Relaxed surfaces of HfSeI (P42/mmc)

Miller indices refer to the conventional cell with roughly a = 8.1 Å, c = 5.3 Å. A slab's termination, or an adsorbate's site, needn't be the most stable one. Unless it was free, the lattice is the bulk crystal's, which may come from another functional.

A (100) slab (4 Hf, 4 I and 4 Se atoms), relaxed in RPBE:
12
Lattice="5.3517 0 0 0 8.1529 0 0 0 23.1529" pbc="T T F"
I 0 0.694 7.211
I 2.676 4.071 9.569
Se 2.676 8.109 9.556
Hf 0 0.099 9.939
Hf 2.676 1.784 11.531
Se 0 6.003 11.506
Se 0 2.15 11.647
Hf 2.676 6.369 11.622
Hf 0 8.054 13.214
Se 2.676 0.044 13.597
I 2.676 4.081 13.584
I 0 7.459 15.942

A (100) slab with H added as an adsorbate (1 H, 4 Hf, 4 I and 4 Se atoms), relaxed in RPBE with the first 8 atoms held:
13
Lattice="5.3517 0 0 0 8.1529 0 0 0 23.1529" pbc="T T F"
I 0 0.694 5.961
I 2.676 4.071 8.319
Se 2.676 8.109 8.306
Hf 0 0.099 8.689
Hf 2.676 1.784 10.281
Se 0 6.003 10.256
Se 0 2.15 10.397
Hf 2.676 6.369 10.372
H 1.663 6.511 12.012
Hf 0.411 7.955 12.048
I 2.772 4.042 12.288
Se 3.058 0.326 12.403
I 0.31 7.113 14.682

A (100) slab with H added as an adsorbate (1 H, 4 Hf, 4 I and 4 Se atoms), relaxed in RPBE with the first 8 atoms held:
13
Lattice="5.3517 0 0 0 8.1529 0 0 0 23.1529" pbc="T T F"
I 0 0.694 5.961
I 2.676 4.071 8.319
Se 2.676 8.109 8.306
Hf 0 0.099 8.689
Hf 2.676 1.784 10.281
Se 0 6.003 10.256
Se 0 2.15 10.397
Hf 2.676 6.369 10.372
I 2.676 4.071 12.304
Hf 0 7.983 12.275
Se 2.676 0.05 12.373
H 0.001 1.495 13.048
I 0 6.696 14.682
